Relaxed structures: F-43m ZnSe(110) on I41/amd TiO2(112)

4 cells of ZnSe(110) on 3 of TiO2(112), with [001] along [11-1]; the film is strained by +0.6% and −3.3% in the plane and +1.5% along its normal. The learned potential PET-MAD placed the film on the substrate, for up to three pairs of terminations. DFT then relaxed up to 6 Å on each side of the interface, with the rest of the substrate held and the rest of the film rigid, and the same atoms of each slab alone.

The interface (96 O, 40 Se, 48 Ti and 40 Zn atoms), relaxed in r2SCAN+rVV10:
224
Lattice="0 5.4594 0 -16.0597 0 0 0 0 53.76" pbc="T T F"
O -10.784 2.22 7.458
O -5.431 2.22 7.458
O -0.078 2.22 7.458
O -11.97 4.95 7.459
O -6.616 4.95 7.459
O -1.263 4.95 7.459
Ti -11.832 1.005 8.445
Ti -6.478 1.005 8.445
Ti -1.125 1.005 8.445
Ti -10.923 3.733 8.444
Ti -5.57 3.733 8.444
Ti -0.217 3.733 8.444
O -15.993 0.151 9.438
O -10.64 0.151 9.438
O -5.286 0.151 9.438
O -12.113 2.88 9.439
O -6.76 2.88 9.439
O -1.406 2.88 9.439
O -13.38 0.786 9.7
O -8.027 0.786 9.7
O -2.674 0.786 9.7
O -14.726 3.515 9.701
O -9.373 3.515 9.701
O -4.019 3.515 9.701
Ti -13.465 2.453 10.727
Ti -8.112 2.453 10.727
Ti -2.759 2.453 10.727
Ti -14.641 5.182 10.724
Ti -9.287 5.182 10.724
Ti -3.934 5.182 10.724
O -14.734 1.464 11.693
O -9.381 1.464 11.693
O -4.028 1.464 11.693
O -13.372 4.193 11.694
O -8.019 4.193 11.694
O -2.665 4.193 11.694
O -12.069 2.121 12.077
O -6.716 2.121 12.077
O -1.363 2.121 12.077
O -16.037 4.851 12.076
O -10.683 4.851 12.076
O -5.33 4.851 12.076
Ti -10.707 1.102 13.039
Ti -5.353 1.102 13.039
Ti 0 1.102 13.039
Ti -12.045 3.832 13.039
Ti -6.692 3.832 13.039
Ti -1.338 3.832 13.039
O -12.045 0.102 14.011
O -6.692 0.102 14.011
O -1.338 0.102 14.011
O -10.707 2.831 14.011
O -5.353 2.831 14.011
O 0 2.831 14.011
O -14.721 0.79 14.399
O -9.368 0.79 14.399
O -4.015 0.79 14.399
O -13.383 3.52 14.399
O -8.03 3.52 14.399
O -2.677 3.52 14.399
Ti -14.721 2.519 15.371
Ti -9.368 2.519 15.371
Ti -4.015 2.519 15.371
Ti -13.383 5.249 15.371
Ti -8.03 5.249 15.371
Ti -2.677 5.249 15.371
O -13.383 1.519 16.344
O -8.03 1.519 16.344
O -2.677 1.519 16.344
O -14.721 4.249 16.344
O -9.368 4.249 16.344
O -4.015 4.249 16.344
O -10.707 2.208 16.732
O -5.353 2.208 16.732
O 0 2.208 16.732
O -12.045 4.937 16.732
O -6.692 4.937 16.732
O -1.338 4.937 16.732
Ti -12.045 1.207 17.704
Ti -6.692 1.207 17.704
Ti -1.338 1.207 17.704
Ti -10.707 3.937 17.704
Ti -5.353 3.937 17.704
Ti 0 3.937 17.704
O -10.707 0.207 18.677
O -5.353 0.207 18.677
O 0 0.207 18.677
O -12.045 2.937 18.677
O -6.692 2.937 18.677
O -1.338 2.937 18.677
O -13.383 0.895 19.064
O -8.03 0.895 19.064
O -2.677 0.895 19.064
O -14.721 3.625 19.064
O -9.368 3.625 19.064
O -4.015 3.625 19.064
Ti -13.383 2.625 20.037
Ti -8.03 2.625 20.037
Ti -2.677 2.625 20.037
Ti -14.721 5.354 20.037
Ti -9.368 5.354 20.037
Ti -4.015 5.354 20.037
O -14.753 1.623 20.996
O -9.399 1.617 21.006
O -13.363 4.347 20.994
O -7.977 4.351 20.958
O -2.624 4.354 20.96
O -3.999 1.614 21.052
O -12.077 2.266 21.4
O -6.665 2.27 21.398
O -1.342 2.276 21.385
O -10.713 4.999 21.402
O -5.295 5.014 21.413
O 0.001 5 21.386
Ti -10.78 1.284 22.343
Ti -0.038 1.291 22.329
Ti -6.587 4.013 22.348
Ti -1.306 4 22.348
Ti -5.376 1.326 22.414
Ti -12.007 4.009 22.393
O -12.037 0.197 23.429
O -6.645 0.213 23.37
O -1.269 0.202 23.39
O -0.108 2.934 23.448
O -10.78 2.951 23.422
O -5.392 2.982 23.468
O -8.069 3.651 23.506
O -2.8 3.696 23.519
O -14.765 0.876 23.598
O -9.445 0.905 23.622
O -13.466 3.6 23.594
O -4.095 0.928 23.804
Ti -13.577 0.048 24.629
Ti -8.2 0.058 24.561
Ti -2.714 0.126 24.621
Ti -9.149 2.789 24.612
Ti -14.613 2.767 24.674
Ti -3.739 2.808 24.751
O -7.942 1.614 25.424
O -2.472 1.709 25.474
O -13.55 1.56 25.595
O -9.219 4.329 25.585
O -14.545 4.301 25.73
O -3.342 4.35 25.849
Se -0.53 2.65 27.625
Se -4.73 2.466 27.7
Se -12.452 2.774 27.892
Zn -2.681 3.786 27.853
Zn -14.57 3.912 27.984
Se -8.665 2.598 28.064
Zn -6.623 3.665 28.466
Zn -10.535 3.888 28.62
Zn -0.574 1.431 29.731
Se -14.625 0.039 29.844
Se -2.536 5.372 29.763
Zn -4.512 1.294 29.855
Zn -12.672 1.493 29.904
Se -6.555 5.441 30.034
Zn -8.558 1.366 30.093
Se -10.634 0.151 30.18
Se -4.521 2.687 31.905
Se -0.567 2.697 31.885
Zn -2.535 4.131 31.913
Zn -14.666 4.163 31.915
Se -12.667 2.762 31.995
Zn -10.64 4.07 32.043
Zn -6.513 4.065 32.035
Se -8.571 2.782 32.05
Se -14.611 0.011 33.994
Se -10.596 0.011 33.994
Se -6.581 0.011 33.994
Se -2.566 0.011 33.994
Zn -12.604 1.387 33.994
Zn -8.589 1.387 33.994
Zn -4.574 1.387 33.994
Zn -0.559 1.387 33.994
Se -12.604 2.74 36.02
Se -8.589 2.74 36.02
Se -4.574 2.74 36.02
Se -0.559 2.74 36.02
Zn -14.611 4.117 36.019
Zn -10.596 4.117 36.019
Zn -6.581 4.117 36.019
Zn -2.567 4.117 36.019
Se -14.611 0.011 38.045
Se -10.596 0.011 38.045
Se -6.581 0.011 38.045
Se -2.566 0.011 38.045
Zn -12.604 1.387 38.045
Zn -8.589 1.387 38.045
Zn -4.574 1.387 38.045
Zn -0.559 1.387 38.045
Se -12.604 2.74 40.071
Se -8.589 2.74 40.071
Se -4.574 2.74 40.071
Se -0.559 2.74 40.071
Zn -14.611 4.117 40.071
Zn -10.596 4.117 40.071
Zn -6.581 4.117 40.071
Zn -2.567 4.117 40.071
Zn -12.602 1.372 42.067
Zn -8.588 1.372 42.067
Zn -4.572 1.372 42.067
Zn -0.558 1.372 42.067
Se -14.611 5.451 42.115
Se -10.596 5.451 42.115
Se -6.581 5.451 42.115
Se -2.566 5.451 42.115
Se -12.605 2.745 44.087
Se -8.59 2.745 44.087
Se -4.575 2.745 44.087
Se -0.56 2.745 44.087
Zn -14.611 4.131 44.202
Zn -10.596 4.131 44.202
Zn -6.581 4.131 44.202
Zn -2.566 4.131 44.202
Zn -12.61 0.971 45.681
Zn -8.595 0.971 45.681
Zn -4.58 0.971 45.681
Zn -0.565 0.971 45.681
Se -14.616 5.333 46.314
Se -10.601 5.333 46.314
Se -6.586 5.333 46.314
Se -2.571 5.333 46.314

The strained slab of F-43m ZnSe(110) alone (40 Se and 40 Zn atoms), relaxed in r2SCAN+rVV10:
80
Lattice="0 5.4594 0 -16.0597 0 0 0 0 32" pbc="T T F"
Se -12.597 2.607 6.719
Se -8.582 2.607 6.719
Se -4.567 2.607 6.719
Se -0.552 2.607 6.719
Zn -14.606 3.71 7.349
Zn -10.591 3.71 7.349
Zn -6.576 3.71 7.349
Zn -2.561 3.71 7.349
Zn -12.594 1.408 8.832
Zn -8.579 1.408 8.832
Zn -4.564 1.408 8.832
Zn -0.549 1.408 8.832
Se -14.603 0.021 8.944
Se -10.588 0.021 8.944
Se -6.573 0.021 8.944
Se -2.558 0.021 8.944
Se -12.595 2.728 10.918
Se -8.58 2.728 10.918
Se -4.565 2.728 10.918
Se -0.55 2.728 10.918
Zn -14.601 4.108 10.965
Zn -10.586 4.108 10.965
Zn -6.571 4.108 10.965
Zn -2.556 4.108 10.965
Se -14.603 0.018 12.962
Se -10.588 0.018 12.962
Se -6.573 0.018 12.962
Se -2.558 0.018 12.962
Zn -12.595 1.394 12.962
Zn -8.58 1.394 12.962
Zn -4.565 1.394 12.962
Zn -0.55 1.394 12.962
Se -12.595 2.748 14.987
Se -8.58 2.748 14.987
Se -4.565 2.748 14.987
Se -0.55 2.748 14.987
Zn -14.603 4.124 14.987
Zn -10.588 4.124 14.987
Zn -6.573 4.124 14.987
Zn -2.558 4.124 14.987
Se -14.603 0.018 17.013
Se -10.588 0.018 17.013
Se -6.573 0.018 17.013
Se -2.558 0.018 17.013
Zn -12.595 1.394 17.013
Zn -8.58 1.394 17.013
Zn -4.565 1.394 17.013
Zn -0.55 1.394 17.013
Se -12.595 2.748 19.038
Se -8.58 2.748 19.038
Se -4.565 2.748 19.038
Se -0.55 2.748 19.038
Zn -14.603 4.124 19.038
Zn -10.588 4.124 19.038
Zn -6.573 4.124 19.038
Zn -2.558 4.124 19.038
Zn -12.594 1.379 21.035
Zn -8.579 1.379 21.035
Zn -4.564 1.379 21.035
Zn -0.549 1.379 21.035
Se -14.602 5.459 21.083
Se -10.587 5.459 21.083
Se -6.572 5.459 21.083
Se -2.557 5.459 21.083
Se -12.596 2.752 23.055
Se -8.581 2.752 23.055
Se -4.566 2.752 23.055
Se -0.551 2.752 23.055
Zn -14.603 4.138 23.169
Zn -10.588 4.138 23.169
Zn -6.573 4.138 23.169
Zn -2.558 4.138 23.169
Zn -12.601 0.979 24.648
Zn -8.586 0.979 24.648
Zn -4.572 0.979 24.648
Zn -0.556 0.979 24.648
Se -14.607 5.34 25.281
Se -10.592 5.34 25.281
Se -6.578 5.34 25.281
Se -2.563 5.34 25.281
